Relaxed structures from a DFT study of Al on Ga's site at the coherent twin boundary on (111) in GaAs (F-43m); a rotation twin

They can include metastable forms, forms that only their symmetry keeps from distorting, and reference structures, such as a clean host or a free molecule. Many lattices were held, and may come from another functional. Learned potentials proposed many of the starting structures, and made any amorphous part.

A periodic cell with the fault and a point defect at one site (1 Al, 120 As and 119 Ga atoms), relaxed in r2SCAN:
240
Lattice="12.0318 -6.9465 0 0 13.8931 0 0 0 32.7749" pbc="T T T"
As 6.015 -3.473 2.442
As 10.026 -3.473 2.441
As 0 0 2.442
As 4.01 0 2.441
As 8.021 0 2.441
As 2.005 3.474 2.441
As 6.016 3.474 2.442
As 10.026 3.474 2.441
As 0 6.947 2.442
As 4.01 6.947 2.441
As 8.021 6.947 2.441
As 2.005 10.42 2.441
Ga 8.021 -4.631 3.259
Ga 2.005 -1.157 3.259
Ga 6.016 -1.157 3.259
Ga 10.026 -1.157 3.259
Ga 0 2.316 3.259
Ga 4.011 2.316 3.259
Ga 8.021 2.316 3.259
Ga 2.005 5.789 3.259
Ga 6.016 5.789 3.259
Ga 10.027 5.789 3.259
Ga 0 9.262 3.259
Ga 4.01 9.262 3.259
As 8.02 -4.631 5.714
As 2.004 -1.157 5.714
As 6.015 -1.157 5.713
As 10.025 -1.157 5.713
As -0.001 2.316 5.714
As 4.01 2.316 5.714
As 8.02 2.315 5.714
As 2.005 5.789 5.713
As 6.015 5.789 5.714
As 10.026 5.789 5.714
As -0.001 9.262 5.714
As 4.01 9.263 5.713
Ga 10.026 -5.788 6.538
Ga 4.01 -2.315 6.537
Ga 8.02 -2.315 6.537
Ga 2.005 1.159 6.538
Ga 6.015 1.158 6.537
Ga 10.026 1.158 6.537
Ga -0.001 4.632 6.537
Ga 4.01 4.632 6.537
Ga 8.021 4.631 6.537
Ga 2.005 8.105 6.537
Ga 6.015 8.105 6.537
Ga -0.001 11.578 6.538
As 10.025 -5.789 9.007
As 4.01 -2.316 9.006
As 8.02 -2.315 9.006
As 12.03 -2.315 9.005
As 2.004 1.158 9.007
As 6.015 1.158 9.006
As 10.025 1.158 9.006
As 4.009 4.631 9.006
As 8.019 4.631 9.006
As 12.031 4.631 9.006
As 2.004 8.104 9.006
As 6.014 8.104 9.006
Ga 8.019 -4.631 9.826
Ga 12.03 -4.629 9.827
Ga 2.005 -1.159 9.827
Ga 6.014 -1.158 9.827
Ga 10.025 -1.158 9.826
Ga 4.009 2.315 9.827
Ga 8.02 2.315 9.827
Ga 12.03 2.315 9.827
Ga 2.004 5.788 9.827
Ga 6.014 5.789 9.826
Ga 10.023 5.788 9.826
Ga 4.009 9.262 9.827
As 8.021 -4.632 12.28
As 2.002 -1.156 12.282
As 6.016 -1.158 12.281
As 10.026 -1.157 12.281
As -0.001 2.313 12.282
As 4.01 2.315 12.281
As 8.02 2.315 12.281
As 2.005 5.789 12.281
As 6.014 5.788 12.281
As 10.027 5.79 12.281
As -0.001 9.262 12.281
As 4.011 9.261 12.281
Ga 6.016 -3.474 13.099
Ga 10.026 -3.472 13.098
Ga 4.011 -0.002 13.098
Ga 8.02 0 13.099
Ga 2.004 3.474 13.098
Ga 6.015 3.473 13.099
Ga 10.024 3.473 13.098
Ga -0.001 6.946 13.099
Ga 4.009 6.946 13.099
Ga 8.019 6.945 13.098
Ga 2.006 10.419 13.098
Al -0.001 13.892 13.099
As 6.016 -3.474 15.555
As 10.027 -3.474 15.554
As 0 0 15.552
As 4.01 0 15.554
As 8.021 0 15.555
As 2.005 3.473 15.554
As 6.016 3.473 15.555
As 10.026 3.472 15.554
As 0 6.947 15.555
As 4.01 6.946 15.555
As 8.02 6.946 15.555
As 2.005 10.42 15.555
Ga 10.026 -5.79 16.374
Ga 4.01 -2.316 16.373
Ga 8.021 -2.316 16.373
Ga 2.004 1.157 16.375
Ga 6.015 1.157 16.373
Ga 10.026 1.157 16.373
Ga -0.001 4.631 16.373
Ga 4.01 4.63 16.373
Ga 8.021 4.63 16.373
Ga 2.005 8.104 16.373
Ga 6.015 8.104 16.373
Ga -0.001 11.578 16.375
As 10.026 -5.789 18.829
As 4.01 -2.316 18.829
As 8.021 -2.316 18.828
As 2.006 1.158 18.83
As 6.016 1.157 18.829
As 10.027 1.157 18.829
As 0 4.63 18.829
As 4.011 4.63 18.829
As 8.021 4.63 18.829
As 2.006 8.104 18.829
As 6.016 8.103 18.829
As 0 11.576 18.829
Ga 8.02 -4.631 19.647
Ga 2.005 -1.159 19.647
Ga 6.016 -1.159 19.647
Ga 10.026 -1.158 19.647
Ga -0.001 2.315 19.647
Ga 4.011 2.315 19.648
Ga 8.021 2.315 19.647
Ga 2.005 5.788 19.647
Ga 6.016 5.788 19.647
Ga 10.026 5.788 19.647
Ga 0 9.261 19.647
Ga 4.011 9.262 19.647
As 8.021 -4.632 22.101
As 2.005 -1.159 22.101
As 6.016 -1.158 22.101
As 10.027 -1.158 22.101
As 0 2.315 22.101
As 4.011 2.315 22.102
As 8.021 2.315 22.102
As 2.006 5.788 22.101
As 6.017 5.788 22.101
As 10.027 5.788 22.101
As 0.001 9.261 22.101
As 4.011 9.261 22.101
Ga 6.016 -3.474 22.925
Ga 10.026 -3.474 22.925
Ga 0 -0.001 22.926
Ga 4.011 -0.001 22.925
Ga 8.021 -0.001 22.925
Ga 2.005 3.472 22.925
Ga 6.016 3.472 22.926
Ga 10.027 3.472 22.925
Ga 0 6.945 22.926
Ga 4.011 6.945 22.925
Ga 8.021 6.946 22.925
Ga 2.006 10.419 22.925
As 6.017 -3.473 25.394
As 10.027 -3.474 25.394
As 0.001 0 25.394
As 4.012 0 25.394
As 8.022 0 25.394
As 2.006 3.473 25.394
As 6.017 3.473 25.395
As 10.027 3.473 25.394
As 0.001 6.946 25.394
As 4.012 6.946 25.394
As 8.022 6.946 25.394
As 2.006 10.419 25.394
Ga 8.022 -4.631 26.214
Ga 2.007 -1.158 26.214
Ga 6.017 -1.158 26.214
Ga 10.028 -1.158 26.214
Ga 0.001 2.315 26.214
Ga 4.012 2.315 26.215
Ga 8.022 2.315 26.215
Ga 2.007 5.789 26.214
Ga 6.017 5.789 26.214
Ga 10.028 5.788 26.214
Ga 0.001 9.262 26.214
Ga 4.012 9.262 26.214
As 8.022 -4.631 28.668
As 2.006 -1.158 28.668
As 6.016 -1.158 28.668
As 10.027 -1.158 28.668
As 0.001 2.315 28.668
As 4.011 2.315 28.669
As 8.022 2.315 28.669
As 2.006 5.789 28.668
As 6.016 5.789 28.668
As 10.027 5.789 28.668
As 0.001 9.262 28.668
As 4.011 9.262 28.668
Ga 10.028 -5.789 29.486
Ga 4.012 -2.316 29.486
Ga 8.022 -2.316 29.486
Ga 2.006 1.158 29.486
Ga 6.017 1.158 29.486
Ga 10.028 1.158 29.486
Ga 0.001 4.631 29.486
Ga 4.012 4.631 29.486
Ga 8.022 4.631 29.486
Ga 2.006 8.104 29.486
Ga 6.017 8.105 29.486
Ga 0.001 11.578 29.486
As 10.027 -5.789 31.942
As 4.011 -2.316 31.942
As 8.021 -2.316 31.942
As 2.006 1.158 31.942
As 6.016 1.158 31.942
As 10.027 1.158 31.942
As 0 4.631 31.942
As 4.011 4.631 31.942
As 8.021 4.631 31.942
As 2.005 8.104 31.942
As 6.016 8.104 31.942
As 0 11.578 31.942
Ga 6.016 -3.473 32.761
Ga 10.027 -3.473 32.76
Ga 0.001 0 32.761
Ga 4.011 0 32.76
Ga 8.022 0 32.76
Ga 2.006 3.474 32.76
Ga 6.016 3.473 32.761
Ga 10.027 3.474 32.76
Ga 0.001 6.947 32.761
Ga 4.011 6.947 32.76
Ga 8.022 6.947 32.76
Ga 2.006 10.42 32.76

A periodic cell with the fault and a point defect at one site (1 Al, 120 As and 119 Ga atoms), relaxed in r2SCAN:
240
Lattice="12.0318 -6.9465 0 0 13.8931 0 0 0 32.7749" pbc="T T T"
As 6.019 -3.473 2.441
As 10.029 -3.474 2.441
As 0.002 0.001 2.438
As 4.013 0 2.44
As 8.024 0.001 2.441
As 2.007 3.474 2.441
As 6.019 3.474 2.441
As 10.029 3.474 2.441
As 0.003 6.947 2.441
As 4.013 6.947 2.441
As 8.024 6.947 2.44
As 2.008 10.42 2.44
Ga 8.024 -4.63 3.259
Ga 2.008 -1.157 3.26
Ga 6.018 -1.157 3.259
Ga 10.029 -1.157 3.259
Ga 0.003 2.315 3.261
Ga 4.014 2.316 3.259
Ga 8.024 2.317 3.259
Ga 2.008 5.789 3.259
Ga 6.019 5.79 3.259
Ga 10.03 5.79 3.261
Ga 0.003 9.262 3.259
Ga 4.013 9.263 3.259
As 8.023 -4.632 5.713
As 2.008 -1.159 5.714
As 6.018 -1.159 5.713
As 10.028 -1.159 5.713
As 0.002 2.315 5.714
As 4.013 2.314 5.713
As 8.023 2.315 5.713
As 2.007 5.788 5.713
As 6.018 5.788 5.713
As 10.028 5.787 5.714
As 0.002 9.261 5.713
As 4.013 9.261 5.713
Ga 10.029 -5.789 6.537
Ga 4.013 -2.317 6.537
Ga 8.023 -2.316 6.537
Ga 2.008 1.157 6.537
Ga 6.018 1.157 6.537
Ga 10.029 1.157 6.537
Ga 0.002 4.631 6.537
Ga 4.013 4.63 6.537
Ga 8.023 4.63 6.537
Ga 2.008 8.104 6.537
Ga 6.018 8.104 6.537
Ga 0.002 11.577 6.537
As 8.021 -2.318 9.006
As 2.006 1.155 9.006
As 6.016 1.155 9.006
As 10.027 1.156 9.006
As 0 4.629 9.006
As 4.011 4.629 9.006
As 8.021 4.629 9.006
As 2.005 8.102 9.006
As 6.016 8.102 9.006
As 10.027 8.102 9.006
As 0 11.575 9.006
As 4.011 11.575 9.006
Ga 6.016 -1.16 9.826
Ga 10.026 -1.16 9.826
Ga 0 2.313 9.826
Ga 4.01 2.313 9.826
Ga 8.021 2.313 9.827
Ga 2.005 5.786 9.826
Ga 6.015 5.786 9.826
Ga 10.026 5.786 9.826
Ga 0 9.259 9.826
Ga 4.01 9.259 9.827
Ga 8.021 9.259 9.826
Ga 2.005 12.733 9.826
As 6.015 -1.16 12.281
As 10.025 -1.16 12.28
As -0.001 2.313 12.28
As 4.009 2.313 12.28
As 8.02 2.313 12.281
As 2.004 5.787 12.28
As 6.015 5.786 12.28
As 10.025 5.786 12.28
As -0.001 9.26 12.281
As 4.009 9.26 12.281
As 8.02 9.26 12.28
As 2.004 12.733 12.28
Ga 10.025 -3.476 13.098
Ga 4.009 -0.002 13.098
Ga 8.02 -0.003 13.098
Ga 12.03 -0.002 13.099
Ga 2.004 3.471 13.098
Ga 6.014 3.471 13.099
Ga 10.025 3.471 13.098
Ga 4.009 6.944 13.098
Ga 8.019 6.944 13.098
Ga 12.03 6.944 13.098
Ga 2.004 10.417 13.098
Ga 6.014 10.417 13.099
As 10.024 -3.475 15.554
As 4.008 -0.002 15.554
As 8.019 -0.002 15.554
As 12.029 -0.002 15.554
As 2.003 3.472 15.554
As 6.014 3.472 15.555
As 10.024 3.472 15.554
As 4.008 6.945 15.554
As 8.019 6.945 15.554
As 12.029 6.945 15.554
As 2.003 10.418 15.554
As 6.014 10.418 15.555
Ga 8.019 -2.317 16.373
Ga 12.029 -2.317 16.372
Ga 2.003 1.156 16.372
Ga 6.013 1.156 16.373
Ga 10.024 1.156 16.373
Ga 4.008 4.629 16.373
Ga 8.019 4.629 16.373
Ga 12.029 4.629 16.373
Ga 2.003 8.102 16.373
Ga 6.013 8.102 16.373
Ga 10.024 8.102 16.372
Ga 4.008 11.576 16.373
As 8.019 -2.316 18.828
As 12.03 -2.316 18.828
As 2.003 1.157 18.828
As 6.014 1.157 18.828
As 10.024 1.158 18.829
As 4.008 4.631 18.828
As 8.019 4.631 18.828
As 12.03 4.631 18.828
As 2.003 8.104 18.828
As 6.014 8.104 18.829
As 10.024 8.104 18.828
As 4.008 11.577 18.829
Ga 12.029 -4.632 19.646
Ga 6.013 -1.158 19.647
Ga 10.024 -1.158 19.646
Ga 4.008 2.315 19.646
Ga 8.018 2.315 19.647
Ga 12.029 2.315 19.647
Ga 2.002 5.788 19.646
Ga 6.013 5.788 19.647
Ga 10.024 5.789 19.646
Ga 4.008 9.262 19.647
Ga 8.018 9.262 19.646
Ga 2.003 12.735 19.646
As 8.02 -4.63 22.101
As 12.03 -4.63 22.1
As 2.004 -1.156 22.101
As 6.015 -1.157 22.101
As 10.025 -1.157 22.101
As 4.009 2.317 22.101
As 8.02 2.317 22.101
As 12.031 2.317 22.101
As 2.004 5.79 22.101
As 6.015 5.79 22.101
As 10.025 5.79 22.101
As 4.009 9.263 22.101
Ga 12.03 -6.945 22.925
Ga 6.014 -3.472 22.925
Ga 10.025 -3.472 22.925
Ga 4.009 0.001 22.924
Ga 8.02 0.001 22.924
Ga 12.03 0.001 22.925
Ga 2.003 3.474 22.924
Ga 6.014 3.474 22.925
Ga 10.025 3.474 22.924
Ga 4.009 6.947 22.924
Ga 8.02 6.948 22.925
Ga 2.004 10.421 22.924
As 6.016 -3.471 25.393
As 10.027 -3.471 25.393
As 0 0.002 25.394
As 4.011 0.002 25.393
As 8.021 0.003 25.393
As 2.006 3.476 25.393
As 6.016 3.476 25.394
As 10.027 3.476 25.393
As 0 6.949 25.393
As 4.011 6.949 25.393
As 8.022 6.949 25.394
As 2.006 10.422 25.393
Ga 8.022 -4.628 26.213
Ga 2.006 -1.155 26.214
Ga 6.017 -1.155 26.214
Ga 10.027 -1.155 26.213
Ga 0.001 2.318 26.214
Ga 4.011 2.318 26.213
Ga 8.022 2.318 26.214
Ga 2.006 5.791 26.214
Ga 6.017 5.791 26.213
Ga 10.027 5.791 26.214
Ga 0.001 9.265 26.213
Ga 4.011 9.265 26.214
As 8.022 -4.629 28.667
As 2.007 -1.156 28.668
As 6.017 -1.156 28.668
As 10.028 -1.156 28.667
As 0.001 2.318 28.669
As 4.013 2.318 28.667
As 8.023 2.318 28.668
As 2.007 5.791 28.668
As 6.017 5.791 28.667
As 10.027 5.791 28.668
As 0.001 9.264 28.667
As 4.012 9.264 28.668
Ga 10.026 -5.786 29.486
Ga 4.013 -2.313 29.486
Ga 8.023 -2.313 29.486
Ga 2.009 1.161 29.485
Ga 6.018 1.16 29.486
Ga 10.028 1.16 29.486
Ga 0.002 4.634 29.486
Ga 4.013 4.633 29.486
Ga 8.022 4.634 29.486
Ga 2.007 8.107 29.486
Ga 6.018 8.107 29.485
Ga 0.002 11.578 29.486
As 10.031 -5.788 31.943
As 4.013 -2.314 31.942
As 8.022 -2.313 31.942
As 2.006 1.159 31.942
As 6.019 1.159 31.942
As 10.029 1.158 31.941
As 0.003 4.632 31.941
As 4.014 4.633 31.941
As 8.024 4.633 31.942
As 2.008 8.105 31.942
As 6.017 8.106 31.941
As 0.002 11.581 31.943
Ga 6.018 -3.471 32.76
Ga 10.027 -3.47 32.759
Al 0.004 0.001 32.76
Ga 4.014 0.003 32.759
Ga 8.024 0.002 32.76
Ga 2.01 3.476 32.759
Ga 6.019 3.475 32.761
Ga 10.029 3.473 32.759
Ga 0.003 6.948 32.76
Ga 4.013 6.948 32.76
Ga 8.023 6.95 32.758
Ga 2.007 10.42 32.759
